Relaxed point defects in TiS2Se3In3 (P3)

Each is one defect in a periodic cell, named by the atoms that it adds and removes. Nearby atoms may have rearranged, and its site needn't be the most stable one. Unless it was free, the lattice is the bulk crystal's, which may come from another functional.

One interstitial Ti atom (In36S24Se36Ti13, charge +2), relaxed in r2SCAN+rVV10:
109
Lattice="10.3491 5.9751 0 0 11.9501 0 0 0 23.2539" pbc="T T T"
Ti 1.691 2.986 0.032
Ti 1.708 9.008 0.03
Ti 5.156 8.974 0.045
Ti 8.635 8.954 0.045
Ti 6.906 11.854 0.027
Ti 10.289 11.948 0.029
Ti 0.07 11.97 0.045
Ti 3.451 11.936 0.051
Ti 8.66 14.927 0.071
S 0.019 2.011 1.441
S 1.696 5.008 1.417
S 3.427 7.962 1.423
S 6.888 7.958 1.44
S 5.157 10.934 1.439
S 3.444 13.937 1.437
S 5.181 4.914 1.535
S 8.595 5.024 1.538
S 1.719 10.944 1.462
S 8.605 10.931 1.452
S 6.913 13.921 1.521
S 10.343 13.939 1.464
Ti 6.901 15.898 2.714
Se 2.295 3.981 4.604
Se 2.28 7.986 4.623
Se 9.194 7.988 4.608
Se 5.762 9.94 4.636
Se 2.315 11.979 4.639
Se 9.218 11.954 4.609
Se 5.873 5.874 4.701
Se 5.787 14.094 4.69
Se 9.054 15.892 4.707
In 0.005 3.992 5.931
In 3.437 5.973 5.881
In 10.34 6.013 5.898
In 3.453 9.97 5.929
In 6.931 11.949 5.894
In 3.404 2.039 5.966
In 0.008 7.915 5.962
In 6.955 7.997 5.967
In 6.897 3.987 6.289
In 3.471 5.967 8.688
In 10.346 9.945 8.715
In 3.445 9.951 8.701
In 6.887 11.977 8.7
In 10.333 17.897 8.702
In 6.893 7.948 8.759
In 3.468 13.949 8.761
In 10.331 13.94 8.755
In 6.897 15.93 9.046
Se 2.296 3.998 9.988
Se 2.307 7.947 9.971
Se 9.21 7.944 9.994
Se 5.748 9.973 9.969
Se 2.288 11.942 9.968
Se 9.181 11.928 9.99
Se 5.693 6.028 10.106
Se 5.719 13.867 10.116
Se 9.273 15.93 10.107
Se 1.156 1.998 13.172
Se 4.607 3.993 13.187
Se 1.152 5.984 13.169
Se 8.051 5.979 13.178
Se 4.602 7.982 13.182
Se 1.161 9.968 13.186
Se 8.05 9.965 13.175
Se 4.6 11.951 13.181
Se 8.052 13.954 13.179
In 2.299 3.994 14.469
In 5.754 5.991 14.475
In 2.303 7.97 14.474
In 9.205 7.976 14.465
In 5.755 9.968 14.481
In 2.305 11.963 14.479
In 9.203 11.958 14.466
In 5.751 13.943 14.474
In 9.208 15.943 14.476
In 2.302 3.99 17.26
In 5.753 5.981 17.269
In 2.303 7.97 17.267
In 9.206 7.972 17.256
In 5.754 9.966 17.275
In 2.304 11.96 17.273
In 9.201 11.959 17.259
In 5.753 13.947 17.268
In 9.206 15.941 17.269
Se 1.15 2.002 18.559
Se 4.601 3.987 18.555
Se 1.149 5.974 18.555
Se 8.054 5.983 18.558
Se 4.602 7.97 18.566
Se 1.159 9.962 18.56
Se 8.062 9.961 18.552
Se 4.603 11.956 18.571
Se 8.052 13.949 18.558
S 3.467 3.996 21.921
S 5.167 6.929 21.921
S 8.648 6.93 21.922
S 1.706 6.982 21.863
S 0 9.949 21.908
S 6.916 9.948 21.89
S 10.348 9.934 21.873
S 3.46 9.957 21.877
S 1.732 12.909 21.896
S 5.219 12.933 21.914
S 8.638 12.943 21.906
S 6.919 15.914 21.952
Ti 6.891 6.044 23.222
Ti 3.289 6.058 23.245
Ti 5.099 14.891 23.218

One interstitial Ti atom (In36S24Se36Ti13, charge +4), relaxed in r2SCAN+rVV10:
109
Lattice="10.3491 5.9751 0 0 11.9501 0 0 0 23.2539" pbc="T T T"
Ti 0.038 0.036 0.018
Ti 1.757 3.019 0.016
Ti 6.868 5.896 0.007
Ti 3.481 6.011 0.012
Ti 1.699 8.88 0.02
Ti 8.596 8.885 0.02
Ti 5.21 8.997 0.012
Ti 3.421 11.866 0.016
Ti 10.323 11.863 0.017
Ti 6.935 11.981 0.015
Ti 5.145 14.854 0.013
Ti 8.665 14.971 0.007
S 1.71 4.947 1.412
S 5.179 4.97 1.404
S 3.445 7.929 1.412
S 10.343 7.931 1.416
S 0.005 7.966 1.419
S 6.903 7.964 1.418
S 1.73 10.946 1.414
S 5.159 10.922 1.411
S 8.629 10.946 1.413
S 3.457 13.94 1.418
S 6.896 13.908 1.406
S 8.605 16.898 1.403
Se 5.683 6.061 4.68
Se 5.677 13.85 4.677
Se 9.292 15.89 4.68
Se 2.291 3.952 4.816
Se 2.27 7.943 4.823
Se 9.17 7.942 4.809
Se 5.753 9.94 4.832
Se 9.192 11.942 4.814
Se 2.293 11.962 4.834
In 6.887 3.978 5.621
In 10.324 17.893 6.047
In 3.445 5.954 6.057
In 6.881 7.938 6.085
In 3.435 9.944 6.069
In 10.331 9.935 6.073
In 6.884 11.964 6.059
In 3.464 13.94 6.097
In 10.326 13.931 6.093
In 6.878 15.888 8.424
In 3.439 9.945 8.837
In 3.388 2.012 8.892
In 3.367 5.94 8.862
In 10.342 6.031 8.851
In 0.002 7.877 8.888
In 6.945 7.993 8.881
In 10.338 9.939 8.868
In 6.945 11.908 8.864
Se 5.821 5.807 10.1
Se 5.821 14.059 10.13
Se 9.02 15.921 10.104
Se 2.274 3.978 10.213
Se 2.299 7.961 10.177
Se 9.197 7.953 10.212
Se 5.731 9.952 10.165
Se 2.286 11.924 10.162
Se 9.192 11.915 10.213
Ti 6.916 4.021 11.712
Se 1.167 2.017 13.112
Se 4.736 4.002 13.142
Se 8.003 5.901 13.113
Se 1.163 6.026 13.105
Se 4.62 7.977 13.108
Se 1.134 9.993 13.114
Se 8.048 9.994 13.107
Se 4.616 12.002 13.118
Se 7.98 14.085 13.161
In 2.228 4.028 14.435
In 2.32 8.019 14.424
In 9.256 8.086 14.449
In 5.743 9.987 14.422
In 9.25 11.924 14.433
In 2.312 11.969 14.431
In 5.714 6.091 14.553
In 5.694 13.88 14.594
In 9.31 15.971 14.573
In 2.341 4.021 17.243
In 2.314 8.015 17.208
In 5.745 9.997 17.208
In 2.32 11.971 17.216
In 9.191 12.015 17.24
In 5.76 6.013 17.349
In 9.197 7.981 17.257
In 5.749 13.971 17.39
In 9.218 15.971 17.372
Se 1.164 2.026 18.468
Se 1.155 6.008 18.461
Se 4.593 8.026 18.519
Se 1.198 9.991 18.535
Se 8.058 9.999 18.465
Se 4.589 11.944 18.544
Se 4.591 4.03 18.583
Se 8.063 6.022 18.576
Se 8.07 13.963 18.583
S 3.444 3.935 21.875
S 0.022 3.974 21.861
S 5.179 6.921 21.867
S 1.751 6.968 21.869
S 8.653 6.97 21.875
S 0.001 9.913 21.873
S 6.898 9.912 21.872
S 3.472 9.951 21.86
S 1.731 12.895 21.871
S 5.202 12.941 21.871
S 8.633 12.893 21.874
S 6.923 15.925 21.854

One interstitial Ti atom (In36S24Se36Ti13, charge +3, atomic moments summing to 0.9 μB), relaxed in r2SCAN+rVV10:
109
Lattice="10.3491 5.9751 0 0 11.9501 0 0 0 23.2539" pbc="T T T"
Ti 0.038 0.038 0.023
Ti 1.758 3.02 0.021
Ti 6.869 5.892 0.013
Ti 3.483 6.011 0.018
Ti 1.696 8.879 0.024
Ti 8.594 8.883 0.026
Ti 5.211 8.998 0.019
Ti 3.42 11.864 0.021
Ti 10.322 11.862 0.021
Ti 6.936 11.983 0.021
Ti 5.143 14.853 0.018
Ti 8.664 14.971 0.011
S 1.708 4.947 1.417
S 5.179 4.968 1.411
S 3.444 7.929 1.417
S 10.344 7.93 1.421
S 0.004 7.965 1.425
S 6.903 7.963 1.426
S 1.729 10.945 1.419
S 5.158 10.922 1.417
S 8.628 10.945 1.419
S 3.456 13.94 1.425
S 6.896 13.908 1.412
S 8.604 16.897 1.41
Se 5.69 6.055 4.683
Se 5.671 13.84 4.67
Se 9.289 15.891 4.683
Se 2.292 3.953 4.796
Se 2.271 7.943 4.798
Se 9.171 7.946 4.794
Se 5.754 9.932 4.813
Se 9.195 11.941 4.795
Se 2.289 11.959 4.813
In 6.881 15.914 5.635
In 3.441 5.956 6.046
In 6.888 11.952 6.047
In 10.325 17.9 6.045
In 6.887 7.94 6.084
In 3.434 9.944 6.051
In 10.335 9.938 6.061
In 3.452 13.937 6.086
In 10.333 13.925 6.082
In 6.876 15.882 8.416
In 3.373 5.943 8.844
In 10.345 6.033 8.841
In 3.439 9.943 8.823
In 6.945 11.899 8.847
In 3.377 2.007 8.878
In 0.007 7.88 8.871
In 6.944 7.994 8.872
In 10.34 9.941 8.856
Se 5.816 5.821 10.046
Se 9.04 15.924 10.048
Se 5.802 14.028 10.097
Se 2.276 3.982 10.197
Se 2.303 7.961 10.166
Se 9.199 7.958 10.198
Se 5.728 9.951 10.154
Se 2.286 11.919 10.154
Se 9.194 11.917 10.196
Ti 6.885 15.902 11.66
Se 1.167 2.007 13.115
Se 1.167 6.027 13.116
Se 4.614 7.987 13.132
Se 1.135 9.989 13.132
Se 8.037 9.99 13.115
Se 4.624 12.011 13.136
Se 4.708 4.019 13.206
Se 8.006 5.922 13.161
Se 8.01 14.062 13.208
In 2.228 4.016 14.436
In 2.316 8.02 14.444
In 9.238 8.054 14.431
In 5.739 9.994 14.441
In 9.249 11.91 14.438
In 2.317 11.966 14.437
In 5.732 6.097 14.574
In 5.71 13.898 14.602
In 9.293 15.991 14.578
In 2.344 4.019 17.234
In 2.316 8.024 17.229
In 9.195 7.975 17.235
In 5.74 10.004 17.227
In 2.323 11.974 17.222
In 9.196 12.014 17.234
In 5.756 6.042 17.353
In 5.763 13.99 17.382
In 9.226 15.985 17.359
Se 1.16 2.03 18.464
Se 1.158 6.004 18.465
Se 8.065 9.994 18.463
Se 4.596 11.968 18.548
Se 4.591 4.041 18.581
Se 8.064 6.028 18.586
Se 4.588 8.044 18.556
Se 1.199 10.002 18.554
Se 8.083 13.967 18.58
S 3.443 3.935 21.882
S 0.022 3.973 21.866
S 5.18 6.92 21.875
S 1.75 6.968 21.875
S 8.653 6.97 21.883
S 0 9.912 21.879
S 3.472 9.95 21.867
S 6.897 9.91 21.878
S 1.731 12.894 21.876
S 5.202 12.941 21.878
S 8.632 12.892 21.88
S 6.922 15.924 21.859

One interstitial Se atom (In36S24Se37Ti12, charge +2), relaxed in r2SCAN+rVV10:
109
Lattice="10.3491 5.9751 0 0 11.9501 0 0 0 23.2539" pbc="T T T"
Ti 6.896 5.992 0.031
Ti 8.601 8.987 0.041
Ti 8.685 15.075 0.037
Ti 0.052 0.138 0.051
Ti 5.154 3.029 0.132
Ti 1.765 3.12 0.082
Ti 3.499 6.115 0.063
Ti 1.71 8.977 0.061
Ti 5.227 9.092 0.056
Ti 3.442 11.963 0.101
Ti 10.34 11.967 0.063
Ti 6.958 12.096 0.093
S 0.005 2.052 1.443
S 5.204 5.087 1.449
S 8.625 5.056 1.431
S 6.927 8.058 1.448
S 1.728 11.032 1.449
S 8.65 11.029 1.448
S 3.459 2.086 1.501
S 1.72 5.061 1.461
S 3.468 8.035 1.453
S 0.02 8.064 1.456
S 5.181 11.019 1.466
S 6.939 14.021 1.473
Se 9.154 7.886 4.636
Se 2.263 3.885 4.681
Se 5.708 5.889 4.66
Se 2.229 7.87 4.674
Se 5.732 9.854 4.682
Se 2.272 11.874 4.694
Se 9.17 11.884 4.706
Se 5.695 13.833 4.666
Se 9.176 15.806 4.662
In 3.411 5.893 5.946
In 6.88 7.856 5.943
In 3.415 9.855 5.916
In 6.861 15.837 5.914
In 10.29 17.837 5.895
In 10.305 9.866 5.953
In 6.862 11.864 5.963
In 3.418 13.864 5.957
In 10.315 13.857 6.019
In 3.453 2.017 8.727
In 3.421 5.895 8.731
In 10.161 5.89 8.676
In 6.895 7.821 8.706
In 3.474 9.75 8.699
In 10.298 9.874 8.741
In 6.883 11.849 8.746
In 6.862 15.856 8.698
In 10.317 13.852 8.799
Se 2.226 11.856 9.873
Se 2.248 3.923 10.049
Se 5.719 5.872 10.027
Se 5.754 9.805 9.985
Se 5.729 13.868 10.036
Se 9.129 15.853 10.049
Se 2.283 7.861 10.078
Se 9.163 7.878 10.059
Se 9.16 11.851 10.077
Se 4.797 11.654 12.621
In 2.225 11.93 12.594
Se 4.435 4.193 13.004
Se 0.978 9.736 13.028
Se 1.039 2.207 13.077
Se 7.993 6.003 13.092
Se 1.118 5.965 13.177
Se 4.614 7.96 13.205
Se 8.003 9.953 13.219
Se 8.031 13.94 13.236
In 5.498 13.907 13.657
In 2.309 7.934 14.449
In 9.123 16.029 14.445
In 5.752 5.963 14.486
In 9.146 7.927 14.464
In 5.687 9.986 14.529
In 9.197 11.916 14.492
In 2.316 4.012 14.575
Se 4.221 13.33 15.933
In 2.348 8 17.215
In 9.211 7.973 17.248
In 9.196 16.075 17.204
In 5.786 5.984 17.28
In 5.761 10.041 17.328
In 9.228 11.962 17.256
In 2.328 4.131 17.356
In 2.605 12.173 17.917
In 5.646 13.954 18.044
Se 1.209 10.067 18.41
Se 4.62 7.989 18.524
Se 8.161 14.029 18.537
Se 8.067 6.019 18.598
Se 1.128 6.124 18.611
Se 8.104 9.968 18.554
Se 1.109 2.174 18.659
Se 4.546 4.217 18.809
Se 4.824 11.72 19.171
S 1.767 1.048 21.928
S 0.048 4.075 21.905
S 6.928 4.063 21.901
S 5.191 7.028 21.909
S 1.769 7.061 21.916
S 8.671 7.067 21.896
S 0.025 10.009 21.898
S 6.911 10.026 21.917
S 3.486 10.055 21.924
S 8.642 12.994 21.92
S 3.464 4.028 21.96
S 5.215 13.067 21.984

One interstitial Se atom (In36S24Se37Ti12, charge +4), relaxed in r2SCAN+rVV10:
109
Lattice="10.3491 5.9751 0 0 11.9501 0 0 0 23.2539" pbc="T T T"
Ti 0.003 0.002 0.009
Ti 1.726 2.992 0.007
Ti 3.451 5.977 0.002
Ti 6.894 5.974 -0.002
Ti 1.726 8.958 0
Ti 5.178 8.968 0.004
Ti 8.625 8.955 0.012
Ti 3.444 11.948 0.002
Ti 6.9 11.949 0.008
Ti 10.343 11.944 0.008
Ti 5.174 14.93 0
Ti 8.63 14.942 -0.001
S 0.003 1.992 1.399
S 3.447 1.991 1.405
S 1.717 4.984 1.395
S 5.169 4.972 1.391
S 8.611 4.984 1.392
S 3.446 7.966 1.393
S 6.893 7.968 1.406
S 1.72 10.949 1.398
S 5.166 10.957 1.399
S 8.618 10.951 1.401
S 6.903 13.947 1.392
S 10.348 13.944 1.402
Se 5.692 6.074 4.559
Se 5.677 13.838 4.561
Se 9.322 15.889 4.561
Se 2.295 3.964 4.707
Se 2.285 7.952 4.727
Se 9.174 7.95 4.711
Se 5.752 9.938 4.746
Se 2.307 11.946 4.746
Se 9.212 11.944 4.705
In 6.902 15.929 5.498
In 3.465 5.958 5.947
In 6.9 11.965 5.936
In 10.327 17.893 5.935
In 6.886 7.93 5.983
In 3.444 9.937 6.006
In 10.342 9.942 5.983
In 3.468 13.946 5.971
In 10.337 13.936 5.99
In 6.891 15.906 8.26
In 0.012 0.066 8.751
In 3.352 1.996 8.782
In 3.369 5.951 8.762
In 0.035 7.872 8.795
In 6.953 8.011 8.788
In 3.446 9.946 8.785
In 10.343 9.947 8.776
In 6.956 11.871 8.756
Se 5.827 5.821 9.886
Se 5.807 14.037 9.883
Se 9.043 15.923 9.884
Se 2.28 3.979 10.11
Se 2.311 7.951 10.113
Se 9.211 7.963 10.113
Se 5.747 9.951 10.095
Se 2.28 11.931 10.09
Se 9.196 11.92 10.116
Se 6.898 15.9 11.65
Se 4.626 11.989 13.147
Se 1.164 1.997 13.174
Se 1.16 5.981 13.17
Se 4.626 7.947 13.15
Se 1.124 9.964 13.151
Se 8.054 9.964 13.175
Se 4.71 3.982 13.28
Se 8.022 5.916 13.273
Se 7.999 14.037 13.291
In 2.244 3.987 14.483
In 2.322 7.995 14.455
In 9.246 8.033 14.483
In 5.73 9.969 14.457
In 2.325 11.934 14.456
In 9.24 11.898 14.479
In 5.721 6.074 14.636
In 9.309 15.958 14.644
In 5.696 13.854 14.664
In 2.323 8.01 17.248
In 5.706 9.97 17.25
In 2.336 11.912 17.249
In 2.37 3.988 17.312
In 9.186 7.935 17.312
In 9.172 12.012 17.308
In 5.748 6.011 17.409
In 5.743 13.935 17.431
In 9.235 15.948 17.415
Se 1.17 1.984 18.483
Se 1.157 5.982 18.484
Se 8.042 9.97 18.483
Se 4.603 4.003 18.649
Se 8.061 5.992 18.639
Se 4.576 8.016 18.603
Se 1.208 9.963 18.608
Se 4.584 11.917 18.613
Se 8.063 13.949 18.645
S 6.905 15.933 21.85
S 0.004 3.982 21.857
S 3.441 3.978 21.873
S 1.731 6.973 21.859
S 5.182 6.96 21.867
S 8.636 6.982 21.875
S 3.456 9.959 21.858
S 6.898 9.953 21.866
S 1.732 12.936 21.866
S 8.633 12.93 21.875
S 5.186 12.951 21.87
S 10.344 15.932 21.868

One interstitial S atom (In36S25Se36Ti12, charge +2), loosely relaxed in r2SCAN+rVV10:
109
Lattice="10.3491 5.9751 0 0 11.9501 0 0 0 23.2539" pbc="T T T"
Ti 10.192 11.831 0.039
Ti 6.817 11.941 0.047
Ti 5.014 14.819 0.049
Ti 1.641 2.985 0.057
Ti 6.737 5.856 0.054
Ti 3.362 5.971 0.057
Ti 10.258 5.97 0.098
Ti 1.562 8.841 0.105
Ti 8.466 8.848 0.063
Ti 5.097 8.954 0.067
Ti 3.303 11.825 0.079
Ti 8.523 14.928 0.088
S 1.58 4.914 1.436
S 5.048 4.926 1.446
S 8.503 10.91 1.444
S 6.763 13.861 1.442
S 3.334 1.959 1.462
S 8.466 4.915 1.465
S 3.334 7.885 1.454
S 6.786 7.926 1.468
S 10.227 7.906 1.454
S 1.607 10.906 1.477
S 5.044 10.884 1.453
S 10.224 13.891 1.482
Se 5.78 5.981 4.639
Se 2.319 3.925 4.65
Se 2.303 7.93 4.701
Se 9.18 7.947 4.696
Se 5.779 9.917 4.699
Se 2.329 11.926 4.67
Se 9.208 11.935 4.674
Se 5.74 13.892 4.684
Se 9.234 15.887 4.693
In 0.022 3.967 5.938
In 3.484 5.916 5.91
In 0.025 11.935 5.916
In 6.897 15.915 5.885
In 0.013 7.924 5.97
In 6.901 7.937 6.007
In 3.468 9.933 5.954
In 6.918 11.92 5.973
In 3.452 13.912 5.974
In 0.06 0.079 8.688
In 0.029 3.962 8.717
In 6.779 3.961 8.662
In 3.491 5.898 8.681
In 0.071 7.826 8.734
In 3.481 9.922 8.732
In 3.45 13.921 8.742
In 6.895 7.945 8.779
In 6.919 11.919 8.757
Se 9.185 15.912 9.878
Se 2.316 3.963 10.028
Se 2.361 7.88 9.987
Se 9.219 7.955 10.031
Se 2.312 11.919 10.033
Se 5.747 13.92 10.027
Se 5.755 5.931 10.051
Se 5.754 9.943 10.071
Se 9.223 11.893 10.063
In 9.19 15.969 12.59
Se 1.401 9.754 12.667
Se 7.946 13.785 13.006
Se 1.086 2.204 13.06
Se 4.614 4.067 13.097
Se 8.016 6.23 13.095
Se 1.256 6.026 13.227
Se 4.623 8.033 13.224
Se 8.098 10.01 13.174
Se 4.593 12.013 13.313
In 2.082 11.936 13.849
In 9.282 11.991 14.429
In 5.755 14.102 14.446
In 2.382 4.015 14.51
In 5.761 5.999 14.457
In 2.311 8.064 14.531
In 5.833 9.99 14.493
In 9.279 8.06 14.577
S 0.895 11.486 16.035
In 5.839 6.049 17.232
In 9.344 12.057 17.19
In 5.856 14.185 17.195
In 2.434 4.069 17.303
In 2.432 8.149 17.327
In 9.308 8.202 17.349
In 5.899 10.04 17.25
In 9.643 16.255 17.831
In 2.3 12.074 18.04
Se 8.238 14.157 18.352
Se 1.266 6.092 18.501
Se 4.819 12.113 18.494
Se 4.72 4.108 18.614
Se 8.107 6.202 18.604
Se 4.766 8.057 18.555
Se 8.138 10.204 18.621
Se 1.161 2.302 18.814
Se 1.476 9.854 19.147
S 3.32 3.895 21.9
S 6.804 3.935 21.905
S 1.623 6.947 21.924
S 5.057 6.881 21.909
S 8.534 6.925 21.935
S 3.353 9.908 21.933
S 6.773 9.865 21.906
S 10.248 9.912 21.904
S 1.604 12.839 21.928
S 5.067 12.897 21.919
S 8.502 12.866 21.901
S 10.213 15.849 21.963

In in place of one Se atom (In37S24Se35Ti12, charge +1), relaxed in r2SCAN+rVV10:
108
Lattice="10.3491 5.9751 0 0 11.9501 0 0 0 23.2539" pbc="T T T"
Ti 1.716 2.992 0.023
Ti 3.43 5.992 0.036
Ti 6.889 5.981 0.008
Ti 10.333 5.97 0.02
Ti 8.643 8.947 0.005
Ti 10.333 11.952 0.009
Ti 8.601 14.929 0.03
Ti 5.166 8.931 0.115
Ti 3.396 11.972 0.098
Ti 6.908 11.961 0.128
S 3.406 2.036 1.437
S 1.676 5.005 1.409
S 5.129 4.989 1.412
S 8.58 5.004 1.404
S 3.388 7.984 1.407
S 6.883 7.972 1.441
S 10.316 7.987 1.406
S 1.655 10.95 1.423
S 8.6 10.946 1.428
S 5.126 10.979 1.445
S 6.855 13.986 1.406
S 10.308 13.964 1.418
Se 2.306 3.957 4.708
Se 5.749 5.978 4.702
Se 2.28 7.949 4.711
Se 9.177 7.951 4.711
Se 5.758 9.932 4.715
Se 2.301 11.954 4.707
Se 9.201 11.952 4.709
Se 5.73 13.926 4.711
Se 9.209 15.905 4.702
In 3.448 5.961 5.989
In 6.894 7.952 6.022
In 3.445 9.95 5.979
In 10.346 9.948 5.983
In 6.898 11.94 5.989
In 3.445 13.931 6.02
In 10.345 13.931 6.023
In 6.9 15.927 5.972
In 10.345 17.912 5.985
In 3.445 5.959 8.775
In 6.896 7.943 8.798
In 3.44 9.944 8.764
In 10.34 9.942 8.771
In 6.897 11.938 8.774
In 3.44 13.926 8.797
In 10.343 13.927 8.802
In 6.901 15.931 8.76
In 10.334 17.907 8.769
Se 2.288 3.972 10.068
Se 5.741 5.949 10.073
Se 9.2 7.947 10.071
Se 2.303 7.953 10.068
Se 5.739 9.943 10.058
Se 2.28 11.925 10.06
Se 9.19 11.927 10.073
Se 5.755 13.939 10.054
Se 9.188 15.922 10.072
Se 4.591 12.022 12.976
Se 1.166 6.019 13.13
Se 1.155 2.057 13.158
Se 4.595 4.046 13.164
Se 8.079 5.978 13.171
Se 4.611 7.963 13.167
Se 1.151 9.979 13.175
Se 8.108 9.983 13.154
Se 8.084 13.977 13.165
In 5.736 10.062 14.231
In 2.304 7.986 14.448
In 2.345 11.998 14.366
In 9.243 11.992 14.446
In 5.743 13.956 14.36
In 2.298 4.051 14.461
In 5.791 5.993 14.467
In 9.215 7.972 14.451
In 9.219 15.951 14.495
In 5.74 10.033 17.043
In 2.293 4.052 17.247
In 9.26 7.913 17.23
In 2.299 7.989 17.228
In 9.222 11.988 17.225
In 2.625 12.066 17.173
In 5.537 13.755 17.163
In 5.827 5.919 17.25
In 9.231 15.939 17.294
Se 4.657 8.028 18.434
Se 8.025 9.961 18.424
Se 1.231 1.989 18.487
Se 4.614 3.922 18.505
Se 1.313 10.089 18.473
Se 7.897 13.903 18.465
Se 1.143 6.026 18.571
Se 8.089 5.97 18.592
In 5.132 11.012 19.988
S 1.713 0.998 21.891
S 3.41 4.009 21.869
S 6.866 4.005 21.859
S 1.693 6.983 21.873
S 5.149 7.005 21.894
S 8.601 6.99 21.873
S 3.433 9.993 21.89
S 6.85 9.975 21.903
S 10.323 9.968 21.859
S 8.575 12.937 21.896
S 5.135 12.953 21.9
S 10.301 15.943 21.859
Ti 5.139 3.055 23.248
Ti 1.655 8.957 23.236

In in place of one Se atom (In37S24Se35Ti12, charge +3), relaxed in r2SCAN+rVV10:
108
Lattice="10.3491 5.9751 0 0 11.9501 0 0 0 23.2539" pbc="T T T"
Ti 0.001 0.006 0.002
Ti 1.728 2.997 0
Ti 5.176 2.988 0.008
Ti 3.452 5.981 0.002
Ti 6.896 5.974 0.001
Ti 3.443 11.949 0.003
Ti 6.904 11.954 0.005
Ti 8.629 14.947 -0.001
S 3.445 1.997 1.403
S 1.715 4.987 1.386
S 5.17 4.983 1.396
S 8.618 4.985 1.392
S 3.451 7.972 1.385
S 6.897 7.973 1.398
S 10.348 7.971 1.391
S 1.72 10.951 1.387
S 5.166 10.96 1.389
S 8.621 10.953 1.387
S 6.904 13.946 1.39
S 10.348 13.947 1.396
Se 2.292 3.977 4.709
Se 2.267 7.926 4.701
Se 5.774 9.901 4.711
Se 9.23 11.95 4.704
Se 2.274 11.952 4.706
Se 5.738 13.937 4.706
Se 5.767 5.975 4.812
Se 9.177 7.937 4.799
Se 9.197 15.92 4.818
In 3.439 9.932 5.9
In 6.915 11.932 5.919
In 3.437 1.989 5.959
In 0.003 3.984 6.006
In 3.428 5.963 6.014
In 6.877 15.891 6.041
In 0.009 7.935 6.051
In 6.891 7.975 6.088
In 0.025 11.943 6.051
In 3.417 2.029 8.729
In 3.405 9.877 8.68
In 6.958 11.942 8.697
In 0.004 3.978 8.792
In 6.917 4.005 8.849
In 3.427 5.958 8.799
In 0.004 7.933 8.83
In 10.288 5.967 8.862
In 6.936 7.893 8.889
Se 2.299 3.956 10.111
Se 2.311 7.961 10.114
Se 5.691 10.02 10.067
Se 2.389 11.916 10.084
Se 9.173 11.919 10.111
Se 5.704 13.842 10.092
Se 5.712 5.943 10.155
Se 9.221 7.978 10.176
Se 9.202 15.898 10.151
In 4.597 11.903 11.966
Se 1.198 1.972 13.139
Se 4.606 3.936 13.147
Se 1.153 5.991 13.112
Se 8.049 5.979 13.089
Se 8.003 9.991 13.144
Se 8 13.928 13.149
Se 4.6 8.041 13.153
Se 1.209 9.998 13.157
In 2.287 4.012 14.438
In 5.773 5.99 14.414
In 9.19 7.954 14.406
In 9.224 11.957 14.442
In 9.193 15.965 14.418
In 2.292 7.954 14.461
In 5.808 9.885 14.58
In 2.183 11.971 14.588
In 5.818 14.07 14.593
In 2.286 4.014 17.219
In 5.764 5.986 17.209
In 2.292 7.958 17.239
In 9.19 7.961 17.198
In 9.228 11.953 17.223
In 9.2 15.95 17.214
In 5.742 9.998 17.393
In 2.331 11.968 17.401
In 5.741 13.937 17.406
Se 1.12 2.033 18.514
Se 4.582 4.028 18.519
Se 1.15 5.978 18.538
Se 8.051 5.977 18.499
Se 4.593 7.955 18.517
Se 1.142 9.948 18.522
Se 8.09 9.957 18.513
Se 8.089 13.947 18.519
Se 4.603 11.957 18.666
S 0.007 3.985 21.846
S 3.457 9.964 21.845
S 3.447 3.98 21.864
S 6.905 3.987 21.85
S 1.737 6.981 21.858
S 5.185 6.961 21.86
S 8.635 6.98 21.859
S 6.894 9.958 21.858
S 1.735 12.938 21.861
S 8.632 12.937 21.859
S 5.186 12.961 21.87
S 10.343 15.933 21.859
Ti 1.724 8.957 23.248
Ti 10.344 11.95 23.249
Ti 5.179 8.969 23.251
Ti 8.625 8.957 23.25
